Relaxed structures from a DFT study of one Mo atom on free-standing monolayer h-BN with a 21.8° tilt boundary of pentagons and heptagons, with N-N bonds

They can include metastable forms and reference structures, such as a clean host or a free molecule. Learned potentials proposed many of the starting structures, and made any amorphous part.

A slab (48 B, 1 Mo and 48 N atoms, net moment 2 μB), relaxed in r2SCAN+rVV10:
97
Lattice="13.253 0 0 0 19.338 0 0 0 14" pbc="T T F"
Mo 12.399 19.306 4.824
N 11.795 1.263 6.176
N 11.795 18.039 6.202
B 10.45 1.195 6.691
B 10.451 18.116 6.716
N 9.635 19.323 6.661
N 2.909 19.326 6.912
B 12.772 1.876 7.012
B 12.772 17.44 7.048
B 1.478 19.327 7.03
N 5.163 0.704 7.126
B 3.783 1.094 7.059
N 0.914 1.392 7.141
B 3.783 18.222 7.077
N 5.164 18.613 7.138
B 8.25 19.328 7.139
N 0.915 17.926 7.167
N 3.294 2.386 7.295
N 3.294 16.934 7.332
N 7.629 1.325 7.373
B 6.204 1.648 7.382
N 9.946 2.343 7.383
B 1.859 2.52 7.408
B 1.859 16.802 7.447
N 9.947 16.98 7.43
B 6.205 17.673 7.408
N 7.629 17.995 7.397
B 8.527 2.475 7.567
N 5.7 3.023 7.617
B 4.282 3.377 7.63
B 8.528 16.849 7.609
N 12.314 3.091 7.671
B 10.895 3.376 7.727
B 4.282 15.946 7.675
N 12.314 16.235 7.727
N 5.701 16.3 7.658
N 1.408 3.842 7.799
B 10.896 15.951 7.784
N 8.045 3.799 7.919
B 6.631 4.087 7.922
N 1.408 15.484 7.853
B 0 4.127 7.96
N 3.803 4.691 7.982
N 3.803 14.634 8.035
B 0.001 15.2 8.018
B 6.632 15.239 7.971
N 8.045 15.527 7.971
N 10.419 4.67 8.136
B 2.366 4.898 8.068
B 2.366 14.428 8.124
B 8.986 4.873 8.184
N 6.16 5.434 8.209
B 4.755 5.753 8.244
B 8.986 14.454 8.241
N 10.419 14.658 8.198
N 12.784 5.447 8.316
B 4.755 13.572 8.292
N 6.161 13.892 8.258
B 11.374 5.741 8.377
B 11.374 13.586 8.434
N 12.784 13.88 8.375
N 1.889 6.202 8.457
N 8.508 6.19 8.509
B 0.468 6.507 8.549
B 7.088 6.493 8.508
N 4.291 7.098 8.536
N 1.89 13.124 8.512
N 4.291 12.226 8.576
B 0.468 12.819 8.6
B 7.088 12.831 8.553
N 8.508 13.135 8.561
N 10.912 7.09 8.651
B 2.865 7.231 8.713
B 5.198 8.245 8.721
B 5.198 11.076 8.744
N 10.912 12.235 8.694
B 9.48 7.223 8.778
N 6.604 7.856 8.766
N 13.235 7.862 8.831
B 11.822 8.243 8.813
B 11.822 11.079 8.838
N 6.605 11.466 8.795
B 2.865 12.091 8.756
B 9.48 12.099 8.819
N 4.654 9.66 8.853
N 11.274 9.66 8.935
N 13.236 11.46 8.866
N 2.385 8.482 9.137
B 0.985 8.829 9.112
B 7.595 8.828 9.075
B 3.215 9.659 9.083
B 9.827 9.659 9.123
B 0.986 10.489 9.131
B 7.595 10.49 9.09
N 8.992 8.484 9.153
N 2.385 10.835 9.164
N 8.992 10.833 9.176

A slab (48 B and 48 N atoms), relaxed in r2SCAN+rVV10:
96
Lattice="13.253 0 0 0 19.338 0 0 0 14" pbc="T T F"
N 2.368 10.831 5.936
N 8.995 10.831 5.935
N 2.368 8.479 5.953
N 8.995 8.479 5.952
B 0.97 8.826 6.012
B 7.596 8.826 6.011
B 3.2 9.655 6.002
B 9.826 9.655 6
B 0.97 10.485 6
B 7.596 10.485 5.999
N 4.641 9.657 6.23
N 11.267 9.656 6.229
N 6.6 7.866 6.342
N 13.226 7.866 6.341
N 6.6 11.448 6.318
N 13.226 11.448 6.317
B 2.853 7.24 6.401
B 9.479 7.24 6.399
B 5.19 8.251 6.374
B 11.816 8.251 6.373
B 5.19 11.063 6.355
B 11.816 11.063 6.354
B 2.853 12.075 6.368
B 9.479 12.075 6.367
N 4.28 12.207 6.535
N 10.907 12.207 6.533
B 0.457 6.516 6.645
B 7.084 6.516 6.645
N 4.28 7.11 6.567
N 10.907 7.11 6.565
B 0.457 12.801 6.607
B 7.084 12.801 6.608
N 8.505 13.1 6.65
N 1.878 6.219 6.693
N 8.505 6.219 6.691
N 1.878 13.099 6.65
B 4.744 13.545 6.832
B 11.371 13.546 6.831
N 6.15 5.463 6.936
N 12.776 5.463 6.935
B 4.744 5.773 6.874
B 11.371 5.773 6.872
N 6.15 13.856 6.893
N 12.776 13.857 6.892
B 2.357 4.912 7.049
B 8.984 4.912 7.048
B 2.357 14.407 7.003
B 8.984 14.408 7.003
N 3.793 4.71 7.121
N 10.42 4.71 7.119
N 3.793 14.609 7.074
N 10.42 14.61 7.073
B 6.619 4.122 7.229
B 13.245 4.122 7.229
B 6.619 15.197 7.187
B 13.245 15.197 7.186
N 1.404 15.473 7.244
N 8.031 15.473 7.244
N 1.404 3.846 7.288
N 8.031 3.845 7.287
B 4.274 3.394 7.444
B 10.901 3.394 7.444
B 4.274 15.924 7.403
B 10.901 15.924 7.402
N 5.687 16.27 7.438
N 12.314 16.27 7.438
N 5.687 3.048 7.475
N 12.314 3.048 7.475
B 1.874 16.806 7.535
B 8.5 16.806 7.536
B 1.874 2.511 7.569
B 8.5 2.511 7.569
B 6.182 17.644 7.643
B 12.808 17.644 7.643
N 0.965 17.966 7.637
N 7.592 17.966 7.638
N 0.965 1.35 7.656
N 7.592 1.35 7.656
B 6.182 1.672 7.666
B 12.808 1.672 7.666
N 3.299 2.384 7.72
N 9.926 2.384 7.72
N 3.299 16.932 7.684
N 9.926 16.932 7.684
B 1.534 19.326 7.803
B 8.16 19.326 7.804
N 5.164 0.702 7.891
N 11.791 0.702 7.892
B 3.791 1.094 7.943
B 10.418 1.094 7.944
B 3.791 18.219 7.925
B 10.418 18.219 7.926
N 5.164 18.611 7.881
N 11.791 18.611 7.881
N 2.928 19.324 8.064
N 9.555 19.324 8.065
